Relaxed surfaces of ReCu15Hg8Si8Te24S8 (P1)

Miller indices refer to the conventional cell with roughly a = 11.9 Å, b = 11.9 Å, c = 14.0 Å, alpha = 114.4°, beta = 114.4°, gamma = 90.4°. A slab's termination, or an adsorbate's site, needn't be the most stable one. Unless it was free, the lattice is the bulk crystal's, which may come from another functional.

A (010) slab (15 Cu, 8 Hg, 1 Re, 8 S, 8 Si and 24 Te atoms), relaxed in r2SCAN+rVV10 with the first 24 atoms held:
64
Lattice="11.9902 0 0 5.8063 12.7326 0 0 0 24.9826" pbc="T T F"
Te 2.69 4.946 11.098
Te 8.708 4.964 11.05
Te 5.586 11.277 11.074
Te 11.637 11.307 11.071
Hg 7.418 0.792 11.778
Hg 4.334 7.131 11.822
Hg 1.375 0.73 11.92
Hg 10.372 7.119 11.85
Te 5.811 2.924 12.55
Te 8.682 9.221 12.538
Te 11.754 2.894 12.582
Te 14.68 9.241 12.59
Cu 7.281 4.92 13.238
Cu 10.271 11.07 13.244
Cu 13.274 4.84 13.28
Cu 16.156 11.242 13.255
S 3.236 0.147 13.867
S 9.056 0.255 13.918
S 11.985 6.597 13.948
S 5.992 6.664 13.945
Si 4.374 1.996 14.417
Si 10.245 1.991 14.406
Si 13.191 8.324 14.439
Si 7.228 8.382 14.437
Te 14.791 6.269 7.178
Te 11.637 12.578 7.203
Te 17.751 12.646 7.243
Cu 6.874 1.746 8.428
S 5.971 3.783 8.36
Cu 0.879 1.87 8.483
Cu 15.685 8.236 8.456
S 11.985 3.919 8.588
S 14.894 10.311 8.578
S 8.757 10.471 8.602
Cu 10.255 8.958 8.827
Si 13.337 5.509 8.985
Si 16.202 11.943 9.016
Si 10.152 12.041 9.074
Te 9.096 1.354 9.61
Te 5.971 7.693 9.551
Te 3.098 1.461 9.749
Si 6.582 5.228 9.731
Te 12.101 7.665 9.738
Cu 10.658 3.269 10.291
Cu 4.737 3.506 10.252
Cu 7.497 9.713 10.327
Cu 13.588 9.715 10.309
Te 12.028 10.5 15.006
Te 2.911 3.96 15.123
Te 8.818 3.915 15.199
Te 5.801 10.433 15.212
Cu 10.293 5.972 15.293
Cu 4.233 6.143 15.274
Cu 13.268 12.686 15.444
Re 7.431 12.443 15.461
Te 11.969 1.425 16.253
Te 5.769 1.479 16.445
Te 8.592 7.552 16.416
Te 14.64 7.778 16.381
Hg 9.78 9.984 16.549
Hg 12.195 5.165 17.02
Hg 5.822 5.206 17.239
Hg 15.005 11.619 17.186
Te 8.96 12.471 17.439

A (101) slab (30 Cu, 16 Hg, 2 Re, 16 S, 16 Si and 48 Te atoms), relaxed in r2SCAN+rVV10 with the first 48 atoms held:
128
Lattice="11.9254 0 0 -5.6831 21.1314 0 0 0 27.3951" pbc="T T F"
Re 10.317 1.434 11.612
S 0.267 10.272 11.581
S 6.237 10.268 11.568
S -2.568 20.821 11.577
S 3.283 20.729 11.679
Cu 4.366 1.566 11.856
Cu 1.546 12.129 11.87
Cu 7.529 12.122 11.861
Te 8.947 3.518 12.152
Te 2.905 3.641 12.248
Te 6.037 14.185 12.211
Te 0.055 14.176 12.251
Hg -4.218 16.366 12.641
Hg 1.689 16.39 12.623
Hg -1.487 5.8 12.707
Hg 4.557 5.841 12.665
Te 2.927 8.103 13.139
Te 8.877 8.128 13.173
Te 0.058 18.624 13.159
Te 6.058 18.609 13.163
Cu -1.128 9.879 13.34
Cu 4.83 9.863 13.314
Cu -4.037 20.44 13.285
Te 0.091 1.359 13.532
Cu 1.893 20.411 13.451
Te 6.116 1.339 13.709
Te -2.668 11.906 13.733
Te 3.332 11.913 13.686
Si 7.432 3.423 14.298
Si 1.394 3.491 14.282
Si -1.425 14.046 14.304
Si 4.553 14.057 14.264
S 6.219 5.173 14.73
S 3.335 15.776 14.737
S 0.227 5.24 14.773
S -2.607 15.802 14.752
Cu 7.465 7.048 15.077
Cu 1.496 7.101 15.074
Cu 4.623 17.614 15.087
Cu -1.354 17.668 15.106
Te 5.978 9.112 15.48
Te 0.073 9.198 15.497
Te -2.857 19.732 15.452
Te 3.178 19.701 15.506
Hg 10.564 0.782 15.847
Hg 4.531 0.756 15.921
Hg 7.617 11.321 15.926
Hg 1.742 11.432 15.913
Te 2.951 1.32 7.22
Te 9.273 0.984 7.433
S 3.183 5.135 8.096
S -0.126 15.149 8.099
S 5.862 15.146 8.097
Si 3.678 3.177 8.649
Hg 7.066 0.147 8.709
S 9.291 4.417 8.713
Te -0.28 19.111 8.844
Te 2.987 9.065 8.939
Te 5.9 19.114 8.914
Te 9.048 8.798 8.99
Si 0.348 13.309 9.034
Si 6.343 13.318 9.033
Cu 0.927 16.866 9.107
Cu 4.12 6.825 9.179
Hg -1.028 11.047 9.184
Hg 4.91 11.159 9.199
Cu 6.93 16.807 9.161
Hg -4.047 21.02 9.209
Si 9.907 2.431 9.36
Cu 9.997 6.423 9.402
Te -3.237 13.093 9.784
Te 2.691 13.168 9.812
Te 5.747 2.58 9.908
Cu 2.025 4.493 9.948
Te 0.381 2.402 9.991
Cu 7.564 4.389 10.143
Cu -1.171 14.867 10.12
Cu 4.795 14.915 10.103
Te -2.719 16.91 10.406
Te 3.214 16.943 10.374
Te 0.363 6.447 10.495
Te 6.238 6.515 10.48
Si 1.587 8.638 11.057
Si 7.555 8.637 11.071
Si 4.616 19.009 11.097
Si -1.415 19.055 11.1
Te 6.211 13.826 16.217
Te 2.926 3.081 16.287
Te 8.95 3.08 16.335
Te 0.039 13.654 16.31
Cu 1.951 15.362 16.458
Cu 4.997 4.8 16.644
Cu -0.943 4.806 16.711
Cu -3.769 15.617 16.723
Te 3.283 6.811 16.947
Te 9.292 6.861 16.919
Te 0.435 17.412 16.994
Te 6.275 17.403 17.091
Si -4.395 19.541 17.466
Si 4.545 8.93 17.577
Si -1.46 9.048 17.564
Si 1.761 19.539 17.622
Cu 1.013 2.395 17.753
Cu 7.042 2.366 17.799
S 0.252 0.279 17.856
S 6.316 0.256 17.908
S 3.395 10.763 18.025
S -2.56 10.864 18.001
Re 4.829 12.572 17.986
Cu -1.145 12.618 18.361
Hg 7.09 6.26 18.543
Hg -1.901 17.019 18.548
Hg 1.033 6.261 18.586
Te 3.013 14.214 18.575
Cu 7.167 10.873 18.668
Cu -1.174 20.567 18.686
Te -2.902 14.467 18.828
Cu 4.827 20.392 18.752
Te 5.658 4.021 18.991
Cu 1.392 10.667 19.035
Te -0.323 3.984 19.069
Te -0.032 8.686 19.596
Te 6.031 8.737 19.561
Te -3.052 19.341 19.615
Te 3.039 19.054 19.679
Te 6.453 13.142 19.781
Te 0.842 12.882 19.956
Hg 5.091 16.162 20.065

A (100) slab (15 Cu, 8 Hg, 1 Re, 8 S, 8 Si and 24 Te atoms), relaxed in r2SCAN+rVV10 with the first 20 atoms held:
64
Lattice="11.9254 0 0 -5.7738 12.7474 0 0 0 25.2497" pbc="T T F"
Cu 7.62 0.226 11.109
Cu 1.71 0.352 11.091
Cu 4.74 6.628 11.147
Cu -1.218 6.656 11.161
Te 5.992 11.445 11.845
Te 2.836 5.02 11.883
Te 8.786 5.058 11.9
Te -0.088 11.415 11.885
Hg 4.466 2.827 12.615
Hg 1.651 9.293 12.6
Hg 10.347 2.813 12.671
Hg 7.527 9.204 12.668
Te 8.856 0.563 13.342
Te 2.814 0.717 13.363
Te 5.887 7.072 13.396
Te -0.018 7.154 13.368
Re 4.453 11.238 13.926
Cu 1.405 5.13 14.059
Cu 7.374 5.086 14.089
Cu -1.499 11.475 14.071
Hg -0.229 1.036 6.967
Te 8.511 3.462 7.873
Te 2.858 3.585 7.917
Te -0.11 10.039 7.911
Te 6.051 10.086 8
Hg -1.442 5.091 8.429
Cu 10.013 1.637 8.938
Cu 3.82 1.638 9.223
Cu 1.095 8.281 9.202
Cu 6.908 8.08 9.264
S 6.041 6.028 9.402
S -2.826 12.353 9.377
S 3.204 12.44 9.391
S 0.387 6.167 9.548
Si 4.495 10.796 9.744
Si 1.563 4.259 9.844
Si -1.477 10.744 9.818
Si 7.255 4.381 9.945
Te 6.064 2.163 10.417
Te -2.778 8.588 10.427
Te 3.278 8.638 10.428
Te 0.067 2.248 10.459
S 6.294 3.168 14.637
S 0.125 3.365 14.622
S -2.787 9.727 14.652
S 3.221 9.53 14.783
Si 1.243 1.58 15.179
Si -1.7 7.919 15.17
Si 7.42 1.443 15.365
Si 4.583 7.799 15.43
Cu 4.425 2.924 15.779
Cu -1.701 3.804 15.8
Te 3.489 5.461 15.842
Cu 1.388 10.157 15.848
Te 5.886 12.201 15.784
Te 8.931 5.935 16.001
Te 0.111 12.296 15.993
Cu -4.534 10.058 16.078
Hg 1.222 6.597 16.621
Te 9.054 2 17.104
Te 2.575 2.071 17.205
Te -0.293 8.7 17.185
Te 5.903 8.483 17.352
Hg -2.909 11.416 17.683

A (10-1) slab (15 Cu, 8 Hg, 1 Re, 8 S, 8 Si and 24 Te atoms), relaxed in r2SCAN+rVV10 with the first 20 atoms held:
64
Lattice="11.9254 0 0 -5.8646 12.8828 0 0 0 25.0855" pbc="T T F"
Cu 4.366 5.802 11.455
Cu -4.487 12.248 11.466
Cu 1.456 12.258 11.459
Re -1.608 5.55 11.57
Te 3.105 1.218 11.81
Te 9.105 1.172 11.799
Te 0.091 7.46 11.777
Te 6.116 7.635 11.81
Hg 7.515 3.36 12.432
Hg 1.466 3.365 12.544
Hg -1.361 9.73 12.512
Hg 4.531 9.802 12.543
S 3.115 5.395 13.308
S 0.176 11.841 13.292
S 6.146 11.828 13.294
S 8.966 5.49 13.407
Cu 4.646 0.687 13.804
Cu 10.604 0.66 13.819
Cu 1.646 7.072 13.806
Cu 7.576 7.236 13.846
Hg 3.427 11.024 6.751
Hg 0.061 5.109 7.079
S 9.116 2.397 8.108
S 2.962 2.391 8.162
S 0.056 8.806 8.197
S 6.245 8.816 8.165
Cu 1.946 4.225 8.837
Cu 4.951 10.479 8.902
Cu -0.817 10.615 9.105
Cu 8.021 3.926 9.25
Te 5.99 0.045 9.257
Te 3.045 6.43 9.273
Te 6.086 12.745 9.261
Te 9.041 6.27 9.491
Si 10.31 1.705 9.631
Si 1.431 8.295 9.643
Si 4.297 1.876 9.661
Si 7.431 8.408 9.791
Te -0.145 3.84 10.344
Te 5.737 3.971 10.278
Te -3.018 10.444 10.353
Te 2.827 10.354 10.369
Te 5.812 2.806 14.548
Te -3.094 9.271 14.645
Te -0.232 2.84 14.739
Te 2.771 9.242 14.676
Si 4.458 4.919 14.938
Si -4.464 11.395 14.96
Si 1.255 11.31 15.091
Si -1.775 4.865 15.243
Te 8.594 0.523 15.476
Te -0.31 6.974 15.579
Te 2.967 0.264 15.75
Te 6.002 6.675 15.783
Cu 4.889 8.914 15.929
Cu 1.892 2.512 15.974
Cu 7.721 2.833 16.119
Cu -1.162 9.299 16.182
Hg 1.491 5.577 16.871
Hg 4.431 12.019 16.901
Te 3.54 3.986 17.196
Te 6.483 10.424 17.184
Te 0.213 10.994 17.287
Te 9.026 4.487 17.374

A (110) slab (30 Cu, 16 Hg, 2 Re, 16 S, 16 Si and 48 Te atoms), relaxed in r2SCAN+rVV10 with the first 64 atoms held:
128
Lattice="13.994 0 0 -0.0546 16.9747 0 0 0 25.7621" pbc="T T F"
Te 4.422 1.935 10.531
Te 11.427 1.921 10.725
Te 1.313 4.294 10.732
Te 8.323 4.267 10.713
Te 11.398 6.575 10.703
Te 4.415 10.42 10.748
Te 11.405 10.403 10.725
Te 8.323 12.744 10.697
Te 1.361 12.765 10.684
Te 4.412 15.071 10.723
Te 4.436 6.579 10.783
Te 11.445 15.015 10.775
S 7.989 0.006 10.95
S 0.931 8.506 10.918
S 0.963 0.038 10.972
S 7.939 8.514 10.962
Si 5.906 0.029 11.518
Si 12.852 8.484 11.525
Si 12.881 0.018 11.568
Cu 9.017 1.925 11.613
Cu 2.054 1.956 11.567
Hg 12.622 4.258 11.635
Cu 2.006 6.634 11.625
Cu 8.999 6.609 11.624
Si 5.868 8.504 11.583
Cu 1.982 10.405 11.588
Cu 9.003 10.416 11.629
Hg 5.653 12.752 11.631
Cu 1.997 15.118 11.594
Cu 9.013 15.09 11.602
Hg 5.631 4.187 11.657
Hg 12.705 12.662 11.685
Te 5.864 0.068 14.077
Te 12.872 0.081 14.114
Te 2.006 2.362 14.102
Te 8.957 2.38 14.134
Te 12.874 8.419 14.136
Te 5.903 8.523 14.122
Te 1.779 10.822 14.121
Te 1.947 14.716 14.12
Te 8.868 14.709 14.129
Te 2 6.229 14.154
Te 8.976 6.223 14.151
Te 8.933 10.871 14.151
S 12.483 4.253 14.346
S 5.49 4.293 14.377
S 5.39 12.754 14.352
S 12.463 12.957 14.414
Re 13.32 10.882 14.822
Hg 10.196 0.048 14.994
Cu 6.557 2.393 15.027
Cu 13.596 2.391 15.032
Si 3.413 4.292 14.968
Si 10.409 4.287 14.959
Cu 13.609 6.088 15.046
Hg 3.214 8.621 15.033
Cu 6.51 10.889 15.026
Si 3.314 12.768 14.994
Si 10.309 12.822 15.011
Cu 6.441 14.677 14.985
Hg 3.214 0.052 15.089
Cu 6.565 6.184 15.058
Hg 10.199 8.566 15.073
Cu 13.6 14.805 15.096
Te 6.879 14.572 7.142
Te 3.814 0.025 7.208
Te 10.872 0.06 7.249
Te 13.954 2.397 7.167
Te 6.988 6.14 7.175
Te 13.958 6.163 7.166
Te 10.868 8.506 7.22
Te 6.918 10.821 7.194
Te 13.901 10.863 7.176
Te 13.942 14.616 7.182
Te 6.985 2.313 7.264
Te 3.883 8.399 7.276
S 3.424 4.195 7.51
S 10.427 4.267 7.6
S 3.376 12.684 7.558
S 10.373 12.767 7.626
Hg 1.246 8.554 7.942
Re 4.569 2.275 8.037
Hg 8.26 8.528 8.019
Hg 1.021 0.028 8.127
Cu 11.533 6.214 8.128
Cu 11.477 10.821 8.148
Si 1.322 12.714 8.134
Si 8.302 12.705 8.144
Cu 11.55 2.353 8.177
Si 1.266 4.28 8.187
Si 8.389 4.334 8.188
Cu 4.622 6.096 8.188
Cu 4.499 10.751 8.164
Cu 4.556 14.516 8.228
Cu 11.505 14.724 8.172
Hg 8.329 16.655 8.195
Te 13.391 10.42 17.352
Te 3.345 4.304 17.529
Te 10.32 4.307 17.527
Te 6.439 15.28 17.527
Te 6.493 1.852 17.573
Te 13.491 1.857 17.573
Te 6.463 6.762 17.604
Te 13.461 6.762 17.556
Te 6.466 10.32 17.578
Te 3.314 12.796 17.562
Te 10.224 12.833 17.571
Te 13.42 15.279 17.638
S 2.861 0.064 17.743
S 9.856 0.085 17.684
S 2.813 8.573 17.712
Cu 11.022 1.915 17.84
Hg 0.574 4.305 17.787
Hg 7.533 4.31 17.848
Cu 3.983 6.732 17.817
Cu 10.994 6.708 17.844
S 9.837 8.546 17.772
Cu 4.001 10.39 17.845
Cu 10.92 10.428 17.766
Cu 3.982 15.212 17.849
Cu 4.03 1.898 17.852
Hg 0.555 12.848 17.853
Hg 7.405 12.809 17.859
Cu 10.948 15.223 17.852
Si 0.872 8.632 18.74
Si 0.978 0.102 18.921
Si 7.977 0.066 18.873
Si 7.929 8.55 18.921

A (11-1) slab (30 Cu, 16 Hg, 2 Re, 16 S, 16 Si and 48 Te atoms), relaxed in r2SCAN+rVV10 with the first 64 atoms held:
128
Lattice="14.1549 0 0 -3.9758 13.5842 0 0 0 31.384" pbc="T T F"
Te 8.858 3.887 11.518
Te 1.812 3.997 11.531
Te -0.146 10.821 11.518
Te 6.905 10.773 11.503
Cu 8.362 1.343 11.807
Cu 1.278 1.467 11.837
Cu 4.09 5.213 11.848
Re 10.956 5.392 11.793
Cu -0.529 8.291 11.835
Cu 6.386 8.25 11.842
Cu 2.148 11.985 11.811
Cu 9.192 11.988 11.805
S 6.204 0.672 11.93
S 13.304 0.669 11.93
S 4.243 7.484 11.953
S 11.461 7.609 11.979
Si 12.264 1.486 13.637
Si 5.198 1.477 13.667
Te 11.99 4.078 13.738
Si 3.216 8.249 13.696
Si 10.294 8.323 13.752
Hg -1.448 11.765 13.831
Te 9.801 0.922 13.872
Te 2.728 0.95 13.886
Te 5.061 4.004 13.881
Hg 0.503 4.889 13.906
Hg 7.694 4.954 13.876
Te 0.76 7.69 13.923
Te 7.83 7.737 13.898
Te 3.041 10.78 13.9
Te 10.088 10.842 13.912
Hg 5.658 11.728 13.855
Te 6.451 0.563 15.682
Te 13.494 0.613 15.706
Te 4.472 7.331 15.702
Te 11.526 7.387 15.766
Cu 1.637 1.794 16.043
Cu 8.71 1.808 16.021
Cu 10.993 4.861 15.991
Cu 1.887 11.637 16.035
Cu 3.938 4.806 16.056
Cu -0.35 8.6 16.057
Cu 6.719 8.603 16.054
S -0.249 10.868 16.136
Cu 8.934 11.676 16.056
S 1.788 4.06 16.162
S 8.858 4.07 16.176
S 6.802 10.874 16.186
Si 0.748 4.846 17.884
Si 7.81 4.838 17.901
Si -1.29 11.629 17.868
Si 5.798 11.654 17.948
Te 12.428 4.294 18.044
Hg 3.257 8.375 18.048
Te 2.532 0.564 18.096
Te 9.653 0.599 18.07
Hg 5.183 1.396 18.077
Hg 12.283 1.512 18.109
Te 5.357 4.21 18.103
Te 0.621 7.367 18.081
Te 7.622 7.362 18.1
Hg 10.228 8.325 18.102
Te 10.393 11.101 18.091
Te 3.228 11.154 18.179
Te 11.621 7.282 6.775
Te 4.27 7.36 6.903
Te 6.5 0.551 6.964
S -0.354 10.93 7.736
S 8.671 4.127 7.781
S 1.388 4.284 7.802
S 6.504 10.939 7.772
Cu -0.836 8.724 7.945
Cu 3.43 5.278 8.018
Cu 10.575 5.338 7.974
Cu 1.605 12.042 7.977
Cu 8.285 1.892 8.115
Cu 6.037 8.72 8.052
Cu 1.206 2.19 8.438
Cu 8.454 11.7 8.434
Hg 13.124 0.767 8.498
Hg 10.098 8.213 8.803
Hg 5.277 1.483 9.202
Hg 3.328 8.283 9.292
Si 7.595 4.893 9.422
Si -1.357 11.678 9.43
Si 5.624 11.794 9.512
Si 0.517 5.02 9.594
Te 2.59 0.611 9.745
Te 9.839 0.701 9.721
Te 5.143 4.277 9.657
Te 7.559 7.428 9.673
Te 0.576 7.534 9.686
Te 10.387 10.918 9.745
Te 3.207 11.079 9.702
Te 12.127 4.384 9.779
Te 2 3.923 19.874
Te 9.03 3.883 19.908
Te 7.057 10.727 19.918
Te -0.093 10.728 20.012
S 13.439 0.697 20.312
Cu 8.519 1.314 20.283
Cu 11.369 5.026 20.329
Cu 4.274 5.199 20.282
S 4.337 7.504 20.296
Cu -0.48 8.07 20.323
Cu 6.521 8.164 20.317
Re 2.133 12.046 20.273
Cu 9.355 11.994 20.295
S 6.303 0.71 20.397
Cu 1.51 1.377 20.385
S 11.481 7.341 20.4
Si 10.208 8.643 21.528
Hg 0.357 5.182 21.74
Hg 7.366 5.19 21.732
Hg 5.472 12.049 21.803
Hg -1.661 12.218 21.839
Si 12.423 1.357 22.129
Si 3.489 8.123 22.23
Te 3.044 10.825 22.342
Te 8.026 7.779 22.425
Te 9.879 1.058 22.457
Si 5.502 1.465 22.494
Te 12.217 3.898 22.49
Te 5.029 4.068 22.472
Te 0.907 7.765 22.458
Te 2.894 1.162 22.575
Te 10.082 11.097 22.596
Te 13.528 0.25 24.008
